Relaxed structures: Fm-3m Na2O(111) on P63mc ZnO(0001)A

3 cells of Na2O(111) on 4 of ZnO(0001)A, with [11-2] along [11-20]; the film is strained by −3.4% and −3.4% in the plane and +2.7% along its normal. The learned potential PET-MAD placed the film on the substrate, for up to three pairs of terminations. DFT then relaxed up to 6 Å on each side of the interface, with the rest of the substrate held and the rest of the film rigid, and the same atoms of each slab alone.

The interface (36 Na, 54 O and 36 Zn atoms), relaxed in r2SCAN+rVV10:
126
Lattice="6.4641 0 0 -3.232 5.5981 0 0 0 56" pbc="T T F"
Zn -1.614 2.807 7.288
O 4.848 1.047 8.116
O -0.098 3.687 8.123
O 3.324 3.684 8.122
O 1.618 0.937 8.201
Zn 1.617 4.67 8.523
Zn 0.111 1.802 8.892
Zn 3.121 1.805 8.894
Zn -1.62 4.796 8.901
O 1.618 4.664 10.596
O -0.006 1.868 10.837
O 3.228 1.867 10.842
O -1.617 4.662 10.843
Zn 1.614 0.933 11.432
Zn 4.846 0.889 11.387
Zn 0.039 3.752 11.39
Zn 3.193 3.751 11.392
O 1.616 0.933 13.374
O 4.848 0.933 13.374
O 0 3.732 13.374
O 3.232 3.732 13.374
Zn 0 1.866 14
Zn 3.232 1.866 14
Zn -1.616 4.665 14
Zn 1.616 4.665 14
O 0 1.866 15.975
O 3.232 1.866 15.975
O -1.616 4.665 15.975
O 1.616 4.665 15.975
Zn 1.616 0.933 16.6
Zn 4.848 0.933 16.6
Zn 0 3.732 16.6
Zn 3.232 3.732 16.6
O 1.616 0.933 18.576
O 4.848 0.933 18.576
O 0 3.732 18.576
O 3.232 3.732 18.576
Zn 0 1.866 19.201
Zn 3.232 1.866 19.201
Zn -1.616 4.665 19.201
Zn 1.616 4.665 19.201
O 0 1.866 21.177
O 3.232 1.866 21.177
O -1.616 4.665 21.177
O 1.616 4.665 21.177
Zn 1.616 0.933 21.802
Zn 4.848 0.933 21.802
Zn 0 3.732 21.802
Zn 3.232 3.732 21.802
O 1.616 0.933 23.778
O 4.848 0.933 23.778
O 0 3.732 23.778
O 3.232 3.732 23.778
Zn 0 1.866 24.403
Zn 3.232 1.866 24.403
Zn -1.616 4.665 24.403
Zn 1.616 4.665 24.403
O 3.27 1.793 26.408
O 0.058 1.949 26.357
O -1.68 4.633 26.35
O 1.579 4.696 26.353
Zn 1.581 0.885 26.932
Zn 5.008 0.915 27.039
Zn 3.156 3.716 26.965
Zn -0.027 3.809 27.104
Zn 3.331 1.654 28.943
O 2.983 3.526 28.891
O 1.602 0.831 28.954
O 5.124 1.138 28.996
O -0.221 3.921 29.017
Zn 0.344 2.184 29.572
Zn -1.991 4.518 29.567
Na 1.558 4.803 30.136
Na 4.857 2.37 31.093
Na 1.929 0.707 31.227
O 0.603 2.392 31.61
O -2.388 4.416 31.593
O 3.904 0.68 31.997
Na 6.039 0.482 32.507
Na 2.734 2.757 32.465
Na -0.213 4.304 32.468
Na 0.673 2.443 34.149
Na 3.908 0.674 34.196
Na -2.446 4.369 34.151
O -0.35 0.609 34.979
O 2.841 2.542 34.956
O -0.356 4.337 34.983
Na 1.794 0.635 35.812
Na 5.015 2.491 35.81
Na 1.787 4.367 35.79
Na 6.098 0.632 37.401
Na 2.866 2.498 37.401
Na -0.366 4.364 37.401
O 1.789 0.632 38.225
O 5.021 2.498 38.225
O 1.789 4.364 38.225
Na 3.944 0.632 39.05
Na 0.712 2.498 39.05
Na -2.52 4.364 39.05
Na 1.788 0.632 40.64
Na 5.02 2.498 40.64
Na 1.788 4.364 40.64
O 3.943 0.632 41.464
O 0.711 2.498 41.464
O 3.943 4.364 41.464
Na -0.365 0.632 42.289
Na 2.867 2.498 42.289
Na -0.365 4.364 42.289
Na 3.943 0.632 43.879
Na 0.711 2.498 43.879
Na 3.943 4.364 43.879
O -0.363 0.632 44.695
O 2.869 2.498 44.695
O -0.363 4.364 44.695
Na 1.789 0.631 45.513
Na 5.021 2.497 45.513
Na 1.789 4.363 45.513
Na -0.359 0.635 47.097
Na 2.873 2.501 47.097
Na -0.359 4.367 47.097
O 1.795 0.636 47.928
O -1.437 2.502 47.928
O 1.795 4.368 47.928
Na 3.95 0.634 48.792
Na 0.718 2.5 48.792
Na -2.514 4.366 48.792

The strained slab of Fm-3m Na2O(111) alone (36 Na and 18 O atoms), relaxed in r2SCAN+rVV10:
54
Lattice="6.4641 0 0 -3.232 5.5981 0 0 0 32" pbc="T T F"
Na 1.792 0.634 7.032
Na -1.44 2.5 7.032
Na 1.792 4.366 7.032
O 3.947 0.634 7.894
O 0.715 2.5 7.894
O -2.517 4.366 7.894
Na -0.362 0.634 8.717
Na 2.87 2.5 8.717
Na -0.362 4.366 8.717
Na 3.947 0.635 10.308
Na 0.715 2.501 10.308
Na -2.517 4.367 10.308
O -0.362 0.635 11.138
O 2.87 2.501 11.138
O -0.362 4.367 11.137
Na 1.792 0.635 11.963
Na -1.44 2.501 11.963
Na 1.792 4.367 11.963
Na -0.363 0.636 13.549
Na 2.869 2.502 13.549
Na -0.363 4.369 13.549
O 1.792 0.637 14.373
O -1.44 2.503 14.373
O 1.792 4.369 14.373
Na 3.948 0.637 15.198
Na 0.716 2.503 15.198
Na -2.517 4.369 15.198
Na 1.792 0.636 16.788
Na -1.44 2.502 16.788
Na 1.792 4.369 16.788
O 3.947 0.637 17.613
O 0.715 2.503 17.613
O -2.517 4.369 17.613
Na -0.362 0.637 18.438
Na 2.87 2.503 18.438
Na -0.362 4.369 18.438
Na 3.947 0.636 20.028
Na 0.715 2.502 20.028
Na -2.518 4.369 20.028
O -0.359 0.637 20.843
O 2.873 2.503 20.843
O -0.359 4.369 20.843
Na 1.793 0.636 21.662
Na -1.439 2.502 21.662
Na 1.793 4.368 21.662
Na -0.356 0.639 23.245
Na 2.876 2.506 23.245
Na -0.356 4.372 23.245
O 1.799 0.641 24.076
O -1.433 2.507 24.076
O 1.799 4.373 24.076
Na 3.953 0.639 24.941
Na 0.721 2.505 24.941
Na -2.511 4.371 24.941

The interface (36 Na, 54 O and 36 Zn atoms), relaxed in r2SCAN+rVV10:
126
Lattice="6.4641 0 0 -3.232 5.5981 0 0 0 56" pbc="T T F"
O 1.612 0.902 6.85
O -0.032 3.749 6.856
O 3.259 3.75 6.854
Zn 0.236 2.005 7.432
Zn 2.99 2.005 7.428
Zn 1.613 4.393 7.422
Zn -1.618 4.667 7.359
O -0.012 1.861 9.372
O 3.242 1.861 9.368
O -1.617 4.666 9.408
O 1.615 4.678 9.365
Zn 1.615 0.912 10.007
Zn 4.846 0.931 10.01
Zn -0.019 3.743 10.006
Zn 3.249 3.742 10.006
O 1.616 0.933 11.977
O 4.848 0.933 11.977
O 0 3.732 11.977
O 3.232 3.732 11.977
Zn 0 1.866 12.602
Zn 3.232 1.866 12.602
Zn -1.616 4.665 12.602
Zn 1.616 4.665 12.602
O 0 1.866 14.578
O 3.232 1.866 14.578
O -1.616 4.665 14.578
O 1.616 4.665 14.578
Zn 1.616 0.933 15.203
Zn 4.848 0.933 15.203
Zn 0 3.732 15.203
Zn 3.232 3.732 15.203
O 1.616 0.933 17.179
O 4.848 0.933 17.179
O 0 3.732 17.179
O 3.232 3.732 17.179
Zn 0 1.866 17.804
Zn 3.232 1.866 17.804
Zn -1.616 4.665 17.804
Zn 1.616 4.665 17.804
O 0 1.866 19.78
O 3.232 1.866 19.78
O -1.616 4.665 19.78
O 1.616 4.665 19.78
Zn 1.616 0.933 20.405
Zn 4.848 0.933 20.405
Zn 0 3.732 20.405
Zn 3.232 3.732 20.405
O 1.616 0.933 22.381
O 4.848 0.933 22.381
O 0 3.732 22.381
O 3.232 3.732 22.381
Zn 0 1.866 23.006
Zn 3.232 1.866 23.006
Zn -1.616 4.665 23.006
Zn 1.616 4.665 23.006
O 0.049 1.829 24.996
O 3.177 1.843 24.996
O -1.606 4.726 24.996
O 1.617 4.666 24.968
Zn 4.841 0.965 25.507
Zn -0.022 3.709 25.508
Zn 3.264 3.724 25.505
Zn 1.616 0.933 25.839
O 4.816 0.916 27.474
O 0.038 3.71 27.474
O 3.235 3.775 27.471
Zn 1.618 4.667 27.73
O 1.618 0.935 27.94
Zn -0.167 1.917 28.337
Zn 3.362 1.991 28.323
Zn -1.571 4.495 28.327
O -1.613 2.805 29.455
Na 3.93 1.152 31.163
Na 0.45 2.899 31.17
Na -2.591 4.616 31.18
O -0.456 0.982 32.147
O -0.466 4.782 32.132
O 2.706 2.885 32.151
Na 1.678 1.016 32.868
Na 1.666 4.753 32.894
Na -1.56 2.882 32.955
Na -0.464 1.001 34.532
Na 2.725 2.883 34.534
Na -0.476 4.774 34.532
O 1.674 1.019 35.391
O -1.559 2.886 35.361
O 1.671 4.753 35.386
Na 3.832 1.026 36.199
Na 0.589 2.887 36.2
Na -2.635 4.746 36.2
Na 1.673 1.021 37.804
Na -1.559 2.887 37.804
Na 1.673 4.753 37.804
O 3.828 1.022 38.628
O 0.596 2.888 38.628
O -2.636 4.754 38.628
Na -0.481 1.022 39.454
Na 2.751 2.888 39.454
Na -0.481 4.754 39.454
Na 3.827 1.021 41.044
Na 0.595 2.887 41.044
Na -2.637 4.753 41.044
O -0.482 1.022 41.868
O 2.75 2.888 41.868
O -0.482 4.754 41.868
Na 1.674 1.022 42.693
Na -1.558 2.888 42.693
Na 1.674 4.754 42.693
Na -0.482 1.021 44.283
Na 2.75 2.887 44.283
Na -0.482 4.753 44.283
O 1.676 1.022 45.098
O -1.556 2.888 45.098
O 1.676 4.754 45.098
Na 3.828 1.021 45.917
Na 0.596 2.887 45.917
Na -2.636 4.753 45.917
Na 1.68 1.024 47.501
Na -1.552 2.89 47.501
Na 1.68 4.756 47.501
O 3.834 1.026 48.331
O 0.602 2.892 48.331
O -2.63 4.758 48.331
Na -0.475 1.024 49.196
Na 2.757 2.89 49.196
Na -0.475 4.756 49.196
